Relaxed structures from a DFT study of CH2CHCH2 adsorbed on Cu(111)

They can include metastable forms and reference structures, such as a clean host or a free molecule. Learned potentials proposed many of the starting structures, and made any amorphous part.

A slab (C3Cu64H5), relaxed in rev-vdW-DF2 with the first 32 atoms held:
72
Lattice="10.2041 0 0 -5.102 8.837 0 0 0 22.5" pbc="T T F"
Cu 1.276 0.736 6
Cu 3.826 0.736 6
Cu 6.378 0.736 6
Cu 8.929 0.736 6
Cu 0 2.946 6
Cu 2.551 2.946 6
Cu 5.102 2.946 6
Cu 7.653 2.946 6
Cu -1.276 5.155 6
Cu 1.275 5.155 6
Cu 3.826 5.155 6
Cu 6.378 5.155 6
Cu -2.551 7.364 6
Cu 0 7.364 6
Cu 2.551 7.364 6
Cu 5.102 7.364 6
Cu 0 0 8.083
Cu 2.551 0 8.083
Cu 5.102 0 8.083
Cu 7.653 0 8.083
Cu -1.276 2.209 8.083
Cu 1.275 2.209 8.083
Cu 3.826 2.209 8.083
Cu 6.378 2.209 8.083
Cu -2.551 4.418 8.083
Cu 0 4.418 8.083
Cu 2.551 4.418 8.083
Cu 5.102 4.418 8.083
Cu -3.827 6.628 8.083
Cu -1.276 6.628 8.083
Cu 1.276 6.628 8.083
Cu 3.826 6.628 8.083
Cu -0.029 1.493 10.142
Cu 5.066 1.49 10.14
Cu 7.621 1.492 10.146
Cu -1.305 3.701 10.14
Cu 6.341 3.7 10.144
Cu -2.584 5.912 10.136
Cu 5.074 5.912 10.132
Cu -3.858 8.12 10.138
Cu -1.311 8.116 10.141
Cu 1.242 8.114 10.143
Cu 3.792 8.115 10.145
Cu 2.512 1.511 10.164
Cu 1.258 3.714 10.217
Cu 3.773 3.69 10.166
Cu -0.016 5.893 10.166
Cu 2.5 5.897 10.17
Cu 1.22 0.733 12.185
Cu 3.795 0.739 12.195
Cu 8.879 0.749 12.21
Cu 6.338 0.758 12.208
Cu -0.086 2.941 12.177
Cu 5.079 2.96 12.191
Cu 7.601 2.964 12.212
Cu -1.347 5.174 12.178
Cu 3.829 5.196 12.153
Cu 6.341 5.178 12.208
Cu -2.596 7.384 12.203
Cu -0.053 7.404 12.195
Cu 2.514 7.402 12.195
Cu 5.065 7.386 12.207
Cu 2.54 2.922 12.341
Cu 1.215 5.225 12.351
C 2.548 3.12 14.426
H 0.422 3.437 14.524
C 1.394 3.95 14.457
C 1.368 5.362 14.454
H 3.505 3.581 14.691
H 2.292 5.897 14.692
H 2.427 2.092 14.775
H 0.449 5.856 14.774

A slab (C3Cu64H5), relaxed in rev-vdW-DF2 with the first 32 atoms held:
72
Lattice="10.2041 0 0 -5.102 8.837 0 0 0 22.5" pbc="T T F"
Cu 1.276 0.736 6
Cu 3.826 0.736 6
Cu 6.378 0.736 6
Cu 8.929 0.736 6
Cu 0 2.946 6
Cu 2.551 2.946 6
Cu 5.102 2.946 6
Cu 7.653 2.946 6
Cu -1.276 5.155 6
Cu 1.275 5.155 6
Cu 3.826 5.155 6
Cu 6.378 5.155 6
Cu -2.551 7.364 6
Cu 0 7.364 6
Cu 2.551 7.364 6
Cu 5.102 7.364 6
Cu 0 0 8.083
Cu 2.551 0 8.083
Cu 5.102 0 8.083
Cu 7.653 0 8.083
Cu -1.276 2.209 8.083
Cu 1.275 2.209 8.083
Cu 3.826 2.209 8.083
Cu 6.378 2.209 8.083
Cu -2.551 4.418 8.083
Cu 0 4.418 8.083
Cu 2.551 4.418 8.083
Cu 5.102 4.418 8.083
Cu -3.827 6.628 8.083
Cu -1.276 6.628 8.083
Cu 1.276 6.628 8.083
Cu 3.826 6.628 8.083
Cu -0.036 1.493 10.141
Cu 2.523 1.492 10.143
Cu 1.24 3.702 10.138
Cu 3.79 3.703 10.134
Cu -2.582 5.906 10.145
Cu -0.029 5.909 10.141
Cu 2.516 5.911 10.137
Cu 5.071 5.906 10.143
Cu -3.858 8.119 10.147
Cu -1.305 8.119 10.145
Cu 3.792 8.122 10.141
Cu 5.089 1.482 10.17
Cu 7.6 1.502 10.214
Cu -1.325 3.69 10.167
Cu 6.363 3.689 10.168
Cu 1.244 8.139 10.166
Cu 8.93 0.734 12.181
Cu 1.247 0.757 12.21
Cu 3.77 0.75 12.196
Cu -0.013 2.967 12.185
Cu 2.508 2.971 12.205
Cu 5.024 2.992 12.16
Cu -1.303 5.197 12.197
Cu 1.239 5.175 12.205
Cu 3.783 5.179 12.206
Cu 6.338 5.197 12.196
Cu -2.593 7.388 12.209
Cu -0.051 7.366 12.198
Cu 2.527 7.36 12.181
Cu 5.07 7.378 12.21
Cu 6.307 0.71 12.342
Cu 7.635 3.017 12.339
C 6.152 0.807 14.443
C 7.428 2.99 14.428
H 8.287 1.02 14.537
C 7.338 1.575 14.464
H 5.211 1.311 14.687
H 6.528 3.559 14.684
H -1.841 3.441 14.768
H 1.111 8.602 14.762

A slab (C3Cu64H5), relaxed in rev-vdW-DF2 with the first 32 atoms held:
72
Lattice="10.2041 0 0 -5.102 8.837 0 0 0 22.5" pbc="T T F"
Cu 1.276 0.736 6
Cu 3.826 0.736 6
Cu 6.378 0.736 6
Cu 8.929 0.736 6
Cu 0 2.946 6
Cu 2.551 2.946 6
Cu 5.102 2.946 6
Cu 7.653 2.946 6
Cu -1.276 5.155 6
Cu 1.275 5.155 6
Cu 3.826 5.155 6
Cu 6.378 5.155 6
Cu -2.551 7.364 6
Cu 0 7.364 6
Cu 2.551 7.364 6
Cu 5.102 7.364 6
Cu 0 0 8.083
Cu 2.551 0 8.083
Cu 5.102 0 8.083
Cu 7.653 0 8.083
Cu -1.276 2.209 8.083
Cu 1.275 2.209 8.083
Cu 3.826 2.209 8.083
Cu 6.378 2.209 8.083
Cu -2.551 4.418 8.083
Cu 0 4.418 8.083
Cu 2.551 4.418 8.083
Cu 5.102 4.418 8.083
Cu -3.827 6.628 8.083
Cu -1.276 6.628 8.083
Cu 1.276 6.628 8.083
Cu 3.826 6.628 8.083
Cu 2.517 1.494 10.137
Cu 5.066 1.494 10.134
Cu -1.306 3.698 10.145
Cu 1.246 3.699 10.141
Cu 3.792 3.704 10.138
Cu 6.347 3.697 10.143
Cu -2.583 5.909 10.147
Cu -0.028 5.911 10.145
Cu 5.067 5.913 10.141
Cu -3.862 8.12 10.14
Cu -1.303 8.12 10.143
Cu -0.048 1.481 10.166
Cu 7.639 1.479 10.171
Cu 2.519 5.931 10.167
Cu 1.262 8.11 10.168
Cu 3.775 8.133 10.214
Cu 1.268 0.759 12.181
Cu 3.784 0.762 12.206
Cu 6.299 0.78 12.16
Cu -0.026 2.989 12.198
Cu 2.516 2.968 12.205
Cu 5.059 2.97 12.205
Cu 7.613 2.987 12.196
Cu -1.317 5.179 12.209
Cu 1.225 5.157 12.197
Cu 3.801 5.155 12.185
Cu 6.346 5.169 12.21
Cu -2.578 7.385 12.21
Cu -0.055 7.377 12.196
Cu 5.105 7.364 12.181
Cu 8.917 0.811 12.343
Cu 2.482 7.345 12.338
C 8.764 0.914 14.446
C 2.418 7.549 14.426
H 4.553 7.799 14.536
C 3.596 8.34 14.463
H 7.855 1.474 14.688
H 1.474 8.041 14.685
H -0.507 1.386 14.761
H 2.5 6.515 14.768

A slab (C3Cu64H5), relaxed in rev-vdW-DF2 with the first 32 atoms held:
72
Lattice="10.2041 0 0 -5.102 8.837 0 0 0 22.5" pbc="T T F"
Cu 1.276 0.736 6
Cu 3.826 0.736 6
Cu 6.378 0.736 6
Cu 8.929 0.736 6
Cu 0 2.946 6
Cu 2.551 2.946 6
Cu 5.102 2.946 6
Cu 7.653 2.946 6
Cu -1.276 5.155 6
Cu 1.275 5.155 6
Cu 3.826 5.155 6
Cu 6.378 5.155 6
Cu -2.551 7.364 6
Cu 0 7.364 6
Cu 2.551 7.364 6
Cu 5.102 7.364 6
Cu 0 0 8.083
Cu 2.551 0 8.083
Cu 5.102 0 8.083
Cu 7.653 0 8.083
Cu -1.276 2.209 8.083
Cu 1.275 2.209 8.083
Cu 3.826 2.209 8.083
Cu 6.378 2.209 8.083
Cu -2.551 4.418 8.083
Cu 0 4.418 8.083
Cu 2.551 4.418 8.083
Cu 5.102 4.418 8.083
Cu -3.827 6.628 8.083
Cu -1.276 6.628 8.083
Cu 1.276 6.628 8.083
Cu 3.826 6.628 8.083
Cu 2.515 1.494 10.141
Cu 5.07 1.491 10.147
Cu 7.625 1.493 10.145
Cu 3.791 3.701 10.14
Cu 6.349 3.702 10.143
Cu -2.587 5.912 10.134
Cu 5.068 5.913 10.137
Cu -3.861 8.122 10.138
Cu -1.306 8.115 10.143
Cu 1.245 8.117 10.145
Cu 3.797 8.117 10.141
Cu -0.032 1.512 10.168
Cu -1.289 3.692 10.167
Cu 1.224 3.714 10.214
Cu -0.014 5.897 10.171
Cu 2.503 5.899 10.166
Cu 1.25 0.738 12.186
Cu 8.878 0.739 12.197
Cu 3.794 0.751 12.21
Cu 6.336 0.761 12.209
Cu 2.554 2.945 12.181
Cu 5.074 2.966 12.21
Cu 7.597 2.959 12.196
Cu -1.355 5.199 12.16
Cu 3.82 5.178 12.18
Cu 6.335 5.181 12.206
Cu -2.594 7.389 12.205
Cu -0.04 7.406 12.196
Cu 2.524 7.408 12.198
Cu 5.067 7.386 12.205
Cu -0.07 2.928 12.338
Cu 1.265 5.229 12.343
C -0.133 3.152 14.422
C 1.119 5.348 14.447
H 2.003 3.393 14.537
C 1.049 3.938 14.463
H -1.074 3.648 14.681
H 0.213 5.912 14.688
H -0.055 2.118 14.769
H 2.054 5.818 14.76

A slab (C3Cu64H5), relaxed in rev-vdW-DF2 with the first 32 atoms held:
72
Lattice="10.2041 0 0 -5.102 8.837 0 0 0 22.5" pbc="T T F"
Cu 1.276 0.736 6
Cu 3.826 0.736 6
Cu 6.378 0.736 6
Cu 8.929 0.736 6
Cu 0 2.946 6
Cu 2.551 2.946 6
Cu 5.102 2.946 6
Cu 7.653 2.946 6
Cu -1.276 5.155 6
Cu 1.275 5.155 6
Cu 3.826 5.155 6
Cu 6.378 5.155 6
Cu -2.551 7.364 6
Cu 0 7.364 6
Cu 2.551 7.364 6
Cu 5.102 7.364 6
Cu 0 0 8.083
Cu 2.551 0 8.083
Cu 5.102 0 8.083
Cu 7.653 0 8.083
Cu -1.276 2.209 8.083
Cu 1.275 2.209 8.083
Cu 3.826 2.209 8.083
Cu 6.378 2.209 8.083
Cu -2.551 4.418 8.083
Cu 0 4.418 8.083
Cu 2.551 4.418 8.083
Cu 5.102 4.418 8.083
Cu -3.827 6.628 8.083
Cu -1.276 6.628 8.083
Cu 1.276 6.628 8.083
Cu 3.826 6.628 8.083
Cu -0.031 1.494 10.139
Cu 7.619 1.495 10.136
Cu -1.313 3.702 10.142
Cu 1.244 3.7 10.14
Cu -2.58 5.909 10.141
Cu -0.036 5.912 10.142
Cu 2.518 5.906 10.141
Cu 5.071 5.906 10.144
Cu -3.856 8.117 10.143
Cu 1.24 8.119 10.137
Cu 3.794 8.119 10.145
Cu 2.538 1.481 10.172
Cu 5.048 1.501 10.212
Cu 3.811 3.688 10.172
Cu 6.327 3.691 10.166
Cu -1.309 8.139 10.167
Cu 1.204 0.748 12.182
Cu 6.387 0.731 12.17
Cu 8.896 0.756 12.209
Cu -0.045 2.969 12.205
Cu 2.482 2.983 12.177
Cu 7.633 2.969 12.193
Cu -1.311 5.175 12.207
Cu 1.233 5.18 12.206
Cu 3.782 5.203 12.187
Cu 6.349 5.197 12.197
Cu -2.604 7.366 12.197
Cu -0.029 7.37 12.192
Cu 2.517 7.38 12.21
Cu 5.059 7.386 12.209
Cu 3.764 0.701 12.343
Cu 5.102 3.007 12.339
C 5.085 2.838 14.427
C 3.837 0.638 14.45
C 3.906 2.049 14.455
H 2.949 2.592 14.508
H 4.739 0.077 14.712
H 6.025 2.348 14.705
H 2.896 0.173 14.753
H 4.997 3.875 14.761
